Relaxed structures: MgP2

In MgP2, one P atom in 32 (site 1 of 2) was replaced by Sb or Te. All runs used one cell of 48 atoms, in which the atoms and the lattice relaxed.

MgP2 (P43212), relaxed in r2SCAN:
{"group": "P4_32_12", "cell": {"a": 5.31, "c": 19.639}, "sites": [["Mg", "8b", 0.125, 0.3537, 0.1991], ["P", "8b", 0.0198, 0.0225, 0.6272], ["P", "8b", 0.196, 0.7207, 0.436]]}

MgP2 (P43212), relaxed in PBEsol:
{"group": "P4_32_12", "cell": {"a": 5.285, "c": 19.646}, "sites": [["Mg", "8b", 0.1212, 0.355, 0.1997], ["P", "8b", 0.0205, 0.023, 0.3728], ["P", "8b", 0.1964, 0.7245, 0.4359]]}

MgP2 (P43212), relaxed in HSE06:
{"group": "P4_32_12", "cell": {"a": 5.304, "c": 19.647}, "sites": [["Mg", "8b", 0.127, 0.352, 0.1992], ["P", "8b", 0.0178, 0.0229, 0.6267], ["P", "8b", 0.1954, 0.7174, 0.4358]]}

Sb substituting for P (site 1 of 2) in MgP2 (P43212), 1 in 32, relaxed in r2SCAN:
48
Lattice="-5.3458 5.3387 0.0053 -5.3391 -5.332 0.0072 5.3192 -0.0069 19.6795" pbc="T T T"
Mg -7.363 0.78 1.006
Mg -1.988 0.774 1.038
P -9.208 -1.036 1.29
P -3.827 -1.048 1.256
P -2.779 -2.553 2.419
P -2.778 2.795 2.417
P -5.445 -0.127 2.469
P -0.108 -0.14 2.542
P -6.509 -1.612 3.643
P -1.178 -1.656 3.672
Mg -4.676 -3.44 3.919
Mg -4.677 1.867 3.89
Mg -1.888 -0.695 5.923
Mg -7.229 -0.65 5.891
P -3.734 1.125 6.137
P -3.711 -4.153 6.17
P -5.23 0.098 7.331
P 0.137 0.087 7.307
P -2.795 2.751 7.316
P -2.805 -2.569 7.436
P -4.263 3.815 8.51
P -4.325 -1.513 8.572
Mg -6.112 2.012 8.827
Mg -0.819 1.986 8.767
Mg -3.203 4.545 10.694
Mg -3.402 -0.763 10.831
P -1.689 1.153 11.004
P -1.49 -4.221 11.102
P -2.502 -2.693 12.274
P -5.278 0.141 12.336
P -2.646 2.615 12.275
Sb 0.101 0.052 12.37
P -4.17 1.583 13.517
P 1.269 1.842 13.61
Mg -0.719 3.489 13.757
Mg -0.712 -2.077 13.967
Mg -3.467 0.627 15.779
Mg 1.853 0.709 15.823
P -1.678 4.18 16.029
P -1.678 -1.221 16.128
P -5.491 -0.12 17.189
P -0.159 -0.106 17.216
P -2.587 2.557 17.25
P -2.56 -2.801 17.406
P -1.096 1.5 18.428
P -1.017 -3.878 18.484
Mg 0.778 -2.008 18.684
Mg 0.729 3.329 18.714

Sb substituting for P (site 1 of 2) in MgP2 (P43212), 1 in 32, relaxed in PBEsol:
48
Lattice="-5.3207 5.3105 0.0062 -5.3116 -5.3015 0.0082 5.2895 -0.0082 19.6906" pbc="T T T"
Mg -7.35 0.77 0.994
Mg -1.997 0.763 1.029
P -9.185 -1.032 1.295
P -3.828 -1.046 1.258
P -2.783 -2.551 2.421
P -2.782 2.77 2.419
P -5.434 -0.114 2.466
P -0.125 -0.13 2.546
P -6.497 -1.595 3.643
P -1.194 -1.645 3.674
Mg -4.675 -3.411 3.935
Mg -4.675 1.863 3.904
Mg -1.887 -0.672 5.916
Mg -7.202 -0.623 5.883
P -3.722 1.137 6.143
P -3.696 -4.108 6.175
P -5.217 0.112 7.338
P 0.126 0.101 7.309
P -2.771 2.75 7.321
P -2.781 -2.539 7.442
P -4.24 3.813 8.512
P -4.301 -1.485 8.577
Mg -6.075 2.021 8.844
Mg -0.809 1.99 8.787
Mg -3.164 4.532 10.681
Mg -3.365 -0.749 10.825
P -1.656 1.152 11.023
P -1.463 -4.187 11.11
P -2.46 -2.655 12.284
P -5.24 0.13 12.339
P -2.623 2.617 12.282
Sb 0.124 0.039 12.39
P -4.129 1.569 13.519
P 1.289 1.841 13.617
Mg -0.702 3.463 13.776
Mg -0.685 -2.084 14.006
Mg -3.447 0.601 15.772
Mg 1.843 0.687 15.818
P -1.676 4.139 16.036
P -1.675 -1.236 16.146
P -5.459 -0.136 17.194
P -0.155 -0.12 17.227
P -2.594 2.526 17.254
P -2.562 -2.806 17.425
P -1.105 1.474 18.436
P -1.015 -3.881 18.495
Mg 0.764 -2.017 18.704
Mg 0.708 3.292 18.737

Sb substituting for P (site 1 of 2) in MgP2 (P43212), 1 in 32, relaxed in HSE06:
48
Lattice="-5.3408 5.3302 0.004 -5.3345 -5.3239 0.0069 5.3176 -0.0085 19.6911" pbc="T T T"
Mg -7.344 0.787 1.004
Mg -1.977 0.781 1.034
P -9.181 -1.032 1.294
P -3.809 -1.044 1.264
P -2.766 -2.546 2.431
P -2.766 2.792 2.428
P -5.43 -0.13 2.464
P -0.097 -0.141 2.53
P -6.487 -1.615 3.641
P -1.16 -1.653 3.667
Mg -4.661 -3.444 3.924
Mg -4.663 1.856 3.896
Mg -7.214 -0.659 5.891
Mg -1.877 -0.702 5.923
P -3.726 1.11 6.145
P -3.704 -4.162 6.179
P -5.222 0.088 7.343
P 0.14 0.079 7.32
P -2.795 2.738 7.314
P -2.803 -2.575 7.431
P -4.263 3.794 8.51
P -4.323 -1.525 8.57
Mg -6.113 1.999 8.835
Mg -0.827 1.974 8.776
Mg -3.208 4.528 10.696
Mg -3.409 -0.772 10.834
P -1.705 1.148 11.014
P -1.5 -4.221 11.115
P -2.512 -2.697 12.289
P -5.279 0.143 12.338
P -2.649 2.61 12.293
Sb 0.088 0.05 12.357
P -4.18 1.587 13.521
P 1.251 1.825 13.606
Mg -0.721 3.487 13.77
Mg -0.721 -2.062 13.973
Mg -3.47 0.638 15.786
Mg 1.848 0.711 15.826
P -1.672 4.185 16.046
P -1.676 -1.202 16.137
P -5.485 -0.11 17.209
P -0.157 -0.1 17.232
P -2.575 2.56 17.255
P -2.555 -2.788 17.397
P -1.086 1.509 18.435
P -1.016 -3.854 18.486
Mg 0.789 -1.998 18.698
Mg 0.742 3.332 18.727

Te substituting for P (site 1 of 2) in MgP2 (P43212), 1 in 32, relaxed in r2SCAN:
48
Lattice="-5.3503 5.33 -0.0011 -5.3493 -5.329 0.0006 5.3507 -0.0037 19.6725" pbc="T T T"
Mg -7.352 0.779 0.998
Mg -1.978 0.78 1.031
P -9.199 -1.035 1.276
P -3.816 -1.045 1.254
P -2.765 -2.547 2.421
P -2.764 2.796 2.417
P -5.435 -0.124 2.464
P -0.093 -0.131 2.53
P -6.503 -1.609 3.635
P -1.163 -1.642 3.667
Mg -4.671 -3.436 3.911
Mg -4.668 1.872 3.882
Mg -1.881 -0.689 5.919
Mg -7.233 -0.645 5.873
P -3.729 1.129 6.13
P -3.719 -4.157 6.168
P -5.235 0.104 7.314
P 0.139 0.088 7.322
P -2.793 2.756 7.308
P -2.802 -2.572 7.42
P -4.327 -1.509 8.548
P -4.264 3.804 8.518
Mg -0.813 2.006 8.741
Mg -6.119 2.007 8.82
Mg -3.165 4.508 10.693
Mg -3.44 -0.762 10.804
P -1.801 1.206 10.961
P -1.5 -4.237 11.091
P -2.53 -2.684 12.233
Te 0.017 -0.039 12.288
P -5.289 0.122 12.326
P -2.635 2.629 12.334
P -4.193 1.569 13.52
P 1.328 1.811 13.586
Mg -0.649 3.47 13.779
Mg -0.763 -2.156 13.964
Mg -3.455 0.63 15.779
Mg 1.912 0.697 15.816
P -1.631 4.173 16.029
P -1.642 -1.192 16.103
P -5.465 -0.113 17.19
P -0.109 -0.097 17.198
P -2.547 2.55 17.243
P -2.532 -2.786 17.366
P -1.048 1.502 18.417
P -0.993 -3.847 18.466
Mg 0.818 -1.999 18.672
Mg 0.775 3.328 18.702

Te substituting for P (site 1 of 2) in MgP2 (P43212), 1 in 32, relaxed in PBEsol:
48
Lattice="-5.3245 5.2974 0.0022 -5.3225 -5.2953 0.0028 5.3143 -0.0019 19.6894" pbc="T T T"
Mg -7.342 0.77 0.99
Mg -1.994 0.769 1.02
P -9.179 -1.03 1.284
P -3.821 -1.043 1.259
P -2.772 -2.542 2.428
P -2.771 2.77 2.422
P -5.428 -0.11 2.466
P -0.114 -0.117 2.532
P -6.495 -1.591 3.639
P -1.181 -1.625 3.671
Mg -4.673 -3.404 3.931
Mg -4.669 1.87 3.9
Mg -1.879 -0.663 5.915
Mg -7.207 -0.616 5.87
P -3.718 1.143 6.139
P -3.708 -4.109 6.177
P -5.223 0.123 7.325
P 0.127 0.104 7.331
P -2.767 2.754 7.316
P -2.778 -2.539 7.428
P -4.237 3.799 8.526
P -4.299 -1.475 8.556
Mg -6.082 2.018 8.844
Mg -0.8 2.015 8.766
Mg -3.103 4.482 10.678
Mg -3.4 -0.745 10.803
P -1.768 1.216 10.987
P -1.469 -4.194 11.106
P -2.501 -2.652 12.253
Te 0.03 -0.071 12.283
P -5.249 0.11 12.337
P -2.604 2.638 12.362
P -4.152 1.556 13.529
P 1.318 1.76 13.57
Mg -0.621 3.442 13.816
Mg -0.75 -2.171 14.013
Mg -3.447 0.611 15.784
Mg 1.889 0.673 15.811
P -1.634 4.131 16.046
P -1.647 -1.197 16.128
P -5.443 -0.121 17.209
P -0.111 -0.106 17.221
P -2.561 2.522 17.26
P -2.549 -2.785 17.381
P -1.062 1.48 18.436
P -1.008 -3.839 18.483
Mg 0.794 -2.005 18.703
Mg 0.749 3.295 18.732

Te substituting for P (site 1 of 2) in MgP2 (P43212), 1 in 32, relaxed in HSE06:
48
Lattice="-5.3358 5.321 0.0068 -5.3427 -5.3279 0.0009 5.325 0.0142 19.6798" pbc="T T T"
Mg -7.33 0.786 1.003
Mg -1.967 0.789 1.028
P -9.166 -1.035 1.288
P -3.796 -1.041 1.265
P -2.751 -2.541 2.434
P -2.746 2.796 2.432
P -5.417 -0.128 2.465
P -0.084 -0.13 2.522
P -6.475 -1.615 3.639
P -1.144 -1.641 3.664
Mg -4.652 -3.446 3.918
Mg -4.645 1.857 3.895
Mg -7.205 -0.663 5.887
Mg -1.868 -0.702 5.922
P -3.717 1.106 6.147
P -3.707 -4.17 6.178
P -5.223 0.097 7.341
P 0.145 0.078 7.332
P -2.781 2.735 7.312
P -2.8 -2.578 7.419
P -4.252 3.779 8.518
P -4.322 -1.525 8.555
Mg -6.117 2.001 8.85
Mg -0.81 1.986 8.76
Mg -3.145 4.492 10.679
Mg -3.445 -0.785 10.822
P -1.79 1.175 10.992
P -1.533 -4.23 11.104
Te -0.02 -0.085 12.226
P -2.568 -2.689 12.274
P -5.297 0.14 12.322
P -2.631 2.628 12.345
P -4.211 1.602 13.513
P 1.247 1.821 13.586
Mg -0.667 3.509 13.797
Mg -0.802 -2.128 13.977
Mg -3.478 0.66 15.777
Mg 1.869 0.738 15.812
P -1.653 4.209 16.048
P -1.655 -1.146 16.119
P -5.478 -0.085 17.21
P -0.126 -0.067 17.228
P -2.558 2.577 17.246
P -2.546 -2.749 17.357
P -1.062 1.538 18.428
P -1.014 -3.809 18.466
Mg 0.806 -1.971 18.689
Mg 0.768 3.358 18.714
